Relaxed structures: Pm-3m BaNbO3(100) on P-6m2 InSe(0001)

5 cells of BaNbO3(100) on 6 of InSe(0001), with [010] along [11-20]; the film is strained by +2.4% and −1.5% in the plane and +0.0% along its normal. The learned potential PET-MAD placed the film on the substrate, for up to three pairs of terminations. DFT then relaxed up to 6 Å on each side of the interface, with the rest of the substrate held and the rest of the film rigid, and the same atoms of each slab alone.

The interface (15 Ba, 48 In, 15 Nb, 45 O and 48 Se atoms), relaxed in r2SCAN+rVV10:
171
Lattice="4.026 0 0 0 20.9196 0 0 0 57.6" pbc="T T F"
Se 0.005 0.007 6.797
Se 2.018 3.493 6.797
Se 0.005 6.98 6.797
Se 2.018 10.467 6.797
Se 0.005 13.953 6.797
Se 2.018 17.44 6.797
In 0.005 2.331 8.069
In 2.018 5.817 8.069
In 0.005 9.304 8.069
In 2.018 12.79 8.069
In 0.005 16.277 8.069
In 2.018 19.764 8.069
In 0 2.324 10.858
In 2.013 5.811 10.858
In 0 9.298 10.858
In 2.013 12.784 10.858
In 0 16.271 10.858
In 2.013 19.757 10.858
Se 0 0 12.126
Se 2.013 3.487 12.126
Se 0 6.973 12.126
Se 2.013 10.46 12.126
Se 0 13.946 12.126
Se 2.013 17.433 12.126
Se 2.013 1.162 15.248
Se 0 4.649 15.248
Se 2.013 8.135 15.248
Se 0 11.622 15.248
Se 2.013 15.109 15.248
Se 0 18.595 15.248
In 0 0 16.516
In 2.013 3.487 16.516
In 0 6.973 16.516
In 2.013 10.46 16.516
In 0 13.946 16.516
In 2.013 17.433 16.516
In 0 0 19.303
In 2.013 3.487 19.303
In 0 6.973 19.303
In 2.013 10.46 19.303
In 0 13.946 19.303
In 2.013 17.433 19.303
Se 2.013 1.162 20.571
Se 0 4.649 20.571
Se 2.013 8.135 20.571
Se 0 11.622 20.571
Se 2.013 15.109 20.571
Se 0 18.595 20.571
Se 0 0 23.693
Se 2.013 3.487 23.693
Se 0 6.973 23.693
Se 2.013 10.46 23.693
Se 0 13.946 23.693
Se 2.013 17.433 23.693
In 0 2.324 24.961
In 2.013 5.811 24.961
In 0 9.298 24.961
In 2.013 12.784 24.961
In 0 16.271 24.961
In 2.013 19.757 24.961
In 0 2.324 27.749
In 2.013 5.811 27.749
In 0 9.298 27.749
In 2.013 12.784 27.749
In 0 16.271 27.749
In 2.013 19.757 27.749
Se 0 0 29.016
Se 2.013 3.487 29.016
Se 0 6.973 29.016
Se 2.013 10.46 29.016
Se 0 13.946 29.016
Se 2.013 17.433 29.016
Se 2.013 1.162 32.138
Se 0 4.649 32.138
Se 2.013 8.135 32.138
Se 0 11.622 32.138
Se 2.013 15.109 32.138
Se 0 18.595 32.138
In 4.024 0.016 33.355
In 2.01 3.536 33.427
In 0.002 13.888 33.361
In 2.016 17.413 33.355
In 0.003 6.982 33.461
In 1.983 10.507 33.471
In 2.783 10.159 36.137
In 2.133 17.297 36.133
In 0.029 20.877 36.129
In 1.971 3.508 36.238
In 3.849 7.537 36.214
In 0.217 13.762 36.152
Se 2.035 1.026 37.441
Se 0.11 18.499 37.373
Se 0.681 11.572 37.466
Se 2.219 15.034 37.479
Se 3.977 4.327 37.636
Se 1.788 7.508 37.929
Ba 3.893 6.483 40.392
Ba 3.971 2.377 40.46
Ba 4.02 14.896 40.521
Ba 3.964 10.702 40.585
O 1.957 0.23 40.71
O 1.951 4.397 40.686
O 1.986 8.788 40.746
O 1.987 12.862 40.705
O 1.963 17.021 40.694
Ba 3.972 19.112 40.654
Nb 1.958 0.294 42.619
O 1.953 2.358 42.63
Nb 1.947 4.455 42.588
O 3.962 4.45 42.639
O 1.949 6.546 42.598
Nb 1.953 8.612 42.614
Nb 1.969 12.82 42.611
O 1.969 14.921 42.634
Nb 1.967 16.995 42.609
O 3.979 17.002 42.647
O 3.971 0.28 42.664
O 3.972 8.623 42.683
O 1.958 10.752 42.677
O 3.984 12.827 42.651
O 1.961 19.099 42.653
O 1.959 0.277 44.669
Ba 3.97 2.378 44.69
O 1.954 4.459 44.656
Ba 3.969 6.54 44.684
O 1.96 8.633 44.677
Ba 3.974 10.727 44.694
O 1.966 12.844 44.669
Ba 3.977 14.915 44.697
O 1.963 17.006 44.663
Ba 3.974 19.101 44.702
Nb 1.96 0.275 46.722
O 3.973 0.277 46.73
O 1.96 2.368 46.726
Nb 1.96 4.459 46.722
O 3.973 4.46 46.73
O 1.96 6.552 46.726
Nb 1.96 8.643 46.722
O 3.973 8.644 46.73
O 1.96 10.736 46.726
Nb 1.96 12.827 46.722
O 3.973 12.828 46.73
O 1.96 14.92 46.726
Nb 1.96 17.011 46.722
O 3.973 17.012 46.73
O 1.96 19.104 46.726
O 1.961 0.275 48.779
Ba 3.969 2.365 48.827
O 1.961 4.459 48.779
Ba 3.969 6.549 48.827
O 1.961 8.643 48.779
Ba 3.969 10.733 48.827
O 1.961 12.827 48.779
Ba 3.969 14.917 48.827
O 1.961 17.011 48.779
Ba 3.969 19.101 48.827
Nb 1.958 0.273 50.71
Nb 1.958 4.457 50.71
Nb 1.958 8.641 50.71
Nb 1.958 12.825 50.71
Nb 1.958 17.009 50.71
O 3.972 0.275 50.805
O 1.956 2.369 50.754
O 3.972 4.459 50.805
O 1.956 6.553 50.754
O 3.972 8.643 50.805
O 1.956 10.737 50.754
O 3.972 12.827 50.805
O 1.956 14.921 50.754
O 3.972 17.011 50.805
O 1.956 19.105 50.754

The strained slab of Pm-3m BaNbO3(100) alone (15 Ba, 15 Nb and 45 O atoms), relaxed in r2SCAN+rVV10:
75
Lattice="4.026 0 0 0 20.9196 0 0 0 24" pbc="T T F"
O 2.044 0.287 6.956
Ba 0.032 2.38 6.995
O 2.044 4.471 6.956
Ba 0.032 6.564 6.995
O 2.044 8.655 6.956
Ba 0.032 10.748 6.995
O 2.044 12.839 6.956
Ba 0.032 14.931 6.995
O 2.044 17.023 6.956
Ba 0.032 19.115 6.995
O 0.031 0.288 8.924
Nb 2.044 0.288 8.916
O 2.044 2.38 8.915
O 0.031 4.471 8.924
Nb 2.044 4.471 8.916
O 2.044 6.564 8.915
O 0.031 8.655 8.924
Nb 2.044 8.655 8.916
O 2.044 10.747 8.915
O 0.031 12.839 8.924
Nb 2.044 12.839 8.916
O 2.044 14.931 8.915
O 0.031 17.023 8.924
Nb 2.044 17.023 8.916
O 2.044 19.115 8.915
O 2.044 0.288 10.944
O 2.044 4.472 10.944
O 2.044 8.656 10.944
O 2.044 12.839 10.944
O 2.044 17.023 10.944
Ba 0.031 2.38 11.028
Ba 0.031 6.564 11.028
Ba 0.031 10.747 11.028
Ba 0.031 14.931 11.028
Ba 0.031 19.115 11.028
O 0.031 0.289 13.016
Nb 2.044 0.288 13.008
O 2.045 2.381 13.012
O 0.031 4.473 13.016
Nb 2.044 4.472 13.008
O 2.045 6.565 13.012
O 0.031 8.657 13.016
Nb 2.044 8.656 13.008
O 2.045 10.748 13.012
O 0.031 12.841 13.016
Nb 2.044 12.839 13.008
O 2.045 14.932 13.012
O 0.031 17.025 13.016
Nb 2.044 17.023 13.008
O 2.045 19.116 13.012
O 2.045 0.288 15.066
Ba 0.027 2.378 15.113
O 2.045 4.472 15.066
Ba 0.027 6.562 15.113
O 2.045 8.656 15.066
Ba 0.027 10.746 15.113
O 2.045 12.84 15.066
Ba 0.027 14.929 15.113
O 2.045 17.024 15.066
Ba 0.027 19.113 15.113
Nb 2.042 0.286 16.996
O 2.04 2.382 17.04
Nb 2.042 4.47 16.996
O 2.04 6.566 17.04
Nb 2.042 8.654 16.996
O 2.04 10.75 17.04
Nb 2.042 12.838 16.996
O 2.04 14.934 17.04
Nb 2.042 17.022 16.996
O 2.04 19.118 17.04
O 0.03 0.288 17.091
O 0.03 4.472 17.091
O 0.03 8.656 17.091
O 0.03 12.84 17.091
O 0.03 17.024 17.091

The interface (15 Ba, 48 In, 15 Nb, 45 O and 48 Se atoms), relaxed in r2SCAN+rVV10:
171
Lattice="4.026 0 0 0 20.9196 0 0 0 57.6" pbc="T T F"
Se 0.005 0.007 6.994
Se 2.018 3.493 6.994
Se 0.005 6.98 6.994
Se 2.018 10.467 6.994
Se 0.005 13.953 6.994
Se 2.018 17.44 6.994
In 0.005 2.331 8.266
In 2.018 5.817 8.266
In 0.005 9.304 8.266
In 2.018 12.79 8.266
In 0.005 16.277 8.266
In 2.018 19.764 8.266
In 0 2.324 11.056
In 2.013 5.811 11.056
In 0 9.298 11.056
In 2.013 12.784 11.056
In 0 16.271 11.056
In 2.013 19.757 11.056
Se 0 0 12.323
Se 2.013 3.487 12.323
Se 0 6.973 12.323
Se 2.013 10.46 12.323
Se 0 13.946 12.323
Se 2.013 17.433 12.323
Se 2.013 1.162 15.445
Se 0 4.649 15.445
Se 2.013 8.135 15.445
Se 0 11.622 15.445
Se 2.013 15.109 15.445
Se 0 18.595 15.445
In 0 0 16.713
In 2.013 3.487 16.713
In 0 6.973 16.713
In 2.013 10.46 16.713
In 0 13.946 16.713
In 2.013 17.433 16.713
In 0 0 19.501
In 2.013 3.487 19.501
In 0 6.973 19.501
In 2.013 10.46 19.501
In 0 13.946 19.501
In 2.013 17.433 19.501
Se 2.013 1.162 20.769
Se 0 4.649 20.769
Se 2.013 8.135 20.769
Se 0 11.622 20.769
Se 2.013 15.109 20.769
Se 0 18.595 20.769
Se 0 0 23.89
Se 2.013 3.487 23.89
Se 0 6.973 23.89
Se 2.013 10.46 23.89
Se 0 13.946 23.89
Se 2.013 17.433 23.89
In 0 2.324 25.158
In 2.013 5.811 25.158
In 0 9.298 25.158
In 2.013 12.784 25.158
In 0 16.271 25.158
In 2.013 19.757 25.158
In 0 2.324 27.946
In 2.013 5.811 27.946
In 0 9.298 27.946
In 2.013 12.784 27.946
In 0 16.271 27.946
In 2.013 19.757 27.946
Se 0 0 29.214
Se 2.013 3.487 29.214
Se 0 6.973 29.214
Se 2.013 10.46 29.214
Se 0 13.946 29.214
Se 2.013 17.433 29.214
Se 2.013 1.162 32.335
Se 0 4.649 32.335
Se 2.013 8.135 32.335
Se 0 11.622 32.335
Se 2.013 15.109 32.335
Se 0 18.595 32.335
In 2.011 3.477 33.524
In 4.025 20.899 33.547
In 0.009 6.976 33.551
In 1.996 10.495 33.597
In 0.046 13.972 33.742
In 1.972 17.392 33.689
In 2.333 13.67 36.088
In 3.899 0.217 36.279
In 1.91 3.509 36.25
In 0.091 6.891 36.332
In 1.753 10.391 36.417
In 1.674 17.401 36.622
Se 1.887 1.308 37.592
Se 3.928 4.558 37.592
Se 2.129 7.998 37.64
Se 3.724 11.599 37.646
Se 3.442 15.617 37.615
Se 3.691 19.003 37.704
Nb 3.281 15.742 40.348
O 3.33 0.944 40.379
O 1.262 3.17 40.365
Nb 3.282 3.322 40.388
Nb 3.167 7.444 40.436
O 3.247 9.394 40.436
O 1.292 11.479 40.395
Nb 3.305 11.582 40.368
O 3.292 13.525 40.408
O 1.283 15.633 40.379
O 1.319 19.826 40.379
Nb 3.337 19.955 40.359
O 3.213 5.252 40.485
O 1.171 7.314 40.464
O 3.292 17.659 40.452
Ba 1.285 1.075 42.284
O 3.268 3.146 42.341
Ba 1.232 9.479 42.341
Ba 1.272 13.625 42.306
Ba 1.28 17.781 42.305
O 3.3 19.865 42.341
Ba 1.22 5.29 42.368
O 3.222 7.362 42.389
O 3.277 11.518 42.373
O 3.286 15.654 42.362
O 3.273 1.054 44.391
Nb 3.265 3.147 44.379
O 1.251 3.15 44.402
O 3.251 5.251 44.41
O 1.234 7.347 44.428
Nb 3.245 7.351 44.403
O 3.256 9.438 44.425
O 1.254 11.527 44.423
Nb 3.268 11.529 44.396
O 3.27 13.613 44.419
O 1.26 15.701 44.417
Nb 3.273 15.694 44.389
O 3.276 17.793 44.401
O 1.265 19.885 44.406
Nb 3.279 19.88 44.38
Ba 1.251 1.062 46.413
O 3.266 3.158 46.448
Ba 1.251 5.245 46.413
O 3.266 7.341 46.448
Ba 1.251 9.429 46.413
O 3.266 11.525 46.448
Ba 1.251 13.613 46.413
O 3.266 15.709 46.448
Ba 1.251 17.797 46.413
O 3.266 19.893 46.448
O 3.268 1.063 48.504
O 1.253 3.157 48.487
Nb 3.266 3.155 48.497
O 3.268 5.247 48.504
O 1.253 7.341 48.487
Nb 3.266 7.339 48.497
O 3.268 9.431 48.504
O 1.253 11.525 48.487
Nb 3.266 11.523 48.497
O 3.268 13.614 48.504
O 1.253 15.709 48.487
Nb 3.266 15.707 48.497
O 3.268 17.798 48.504
O 1.253 19.893 48.487
Nb 3.266 19.891 48.497
Ba 1.259 1.064 50.41
Ba 1.259 5.248 50.41
Ba 1.259 9.432 50.41
Ba 1.259 13.616 50.41
Ba 1.259 17.8 50.41
O 3.263 3.152 50.502
O 3.263 7.336 50.502
O 3.263 11.52 50.502
O 3.263 15.704 50.502
O 3.263 19.888 50.502

The strained slab of Pm-3m BaNbO3(100) alone (15 Ba, 15 Nb and 45 O atoms), relaxed in r2SCAN+rVV10:
75
Lattice="4.026 0 0 0 20.9196 0 0 0 24" pbc="T T F"
O 1.13 3.187 6.919
O 1.13 7.371 6.919
O 1.13 11.555 6.919
O 1.13 15.739 6.919
O 1.13 19.922 6.919
O 3.143 1.094 6.967
Nb 3.143 3.188 7.02
O 3.143 5.278 6.967
Nb 3.143 7.372 7.02
O 3.143 9.462 6.967
Nb 3.143 11.556 7.02
O 3.143 13.646 6.967
Nb 3.143 15.74 7.02
O 3.143 17.83 6.967
Nb 3.143 19.924 7.02
Ba 1.129 1.095 8.891
O 3.143 3.186 8.939
Ba 1.129 5.279 8.891
O 3.143 7.37 8.939
Ba 1.129 9.463 8.891
O 3.143 11.554 8.939
Ba 1.129 13.647 8.891
O 3.143 15.738 8.939
Ba 1.129 17.831 8.891
O 3.143 19.922 8.939
O 3.143 1.095 10.991
O 1.13 3.187 10.989
Nb 3.143 3.187 10.986
O 3.143 5.279 10.991
O 1.13 7.371 10.989
Nb 3.143 7.371 10.986
O 3.143 9.463 10.991
O 1.13 11.555 10.989
Nb 3.143 11.555 10.986
O 3.143 13.647 10.991
O 1.13 15.739 10.989
Nb 3.143 15.738 10.986
O 3.143 17.831 10.991
O 1.13 19.923 10.989
Nb 3.143 19.922 10.986
Ba 1.128 1.093 13.002
O 3.144 3.189 13.038
Ba 1.128 5.277 13.002
O 3.144 7.372 13.038
Ba 1.128 9.46 13.002
O 3.144 11.556 13.038
Ba 1.128 13.644 13.002
O 3.144 15.74 13.038
Ba 1.128 17.828 13.002
O 3.144 19.924 13.038
O 3.145 1.094 15.094
O 1.131 3.188 15.076
Nb 3.144 3.186 15.086
O 3.145 5.278 15.094
O 1.131 7.372 15.076
Nb 3.144 7.37 15.086
O 3.145 9.462 15.094
O 1.131 11.556 15.076
Nb 3.144 11.554 15.086
O 3.145 13.646 15.094
O 1.131 15.74 15.076
Nb 3.144 15.738 15.086
O 3.145 17.829 15.094
O 1.131 19.924 15.076
Nb 3.144 19.922 15.086
Ba 1.137 1.095 17
Ba 1.137 5.279 17
Ba 1.137 9.463 17
Ba 1.137 13.647 17
Ba 1.137 17.831 17
O 3.141 3.184 17.092
O 3.141 7.367 17.092
O 3.141 11.551 17.092
O 3.141 15.735 17.092
O 3.141 19.919 17.092
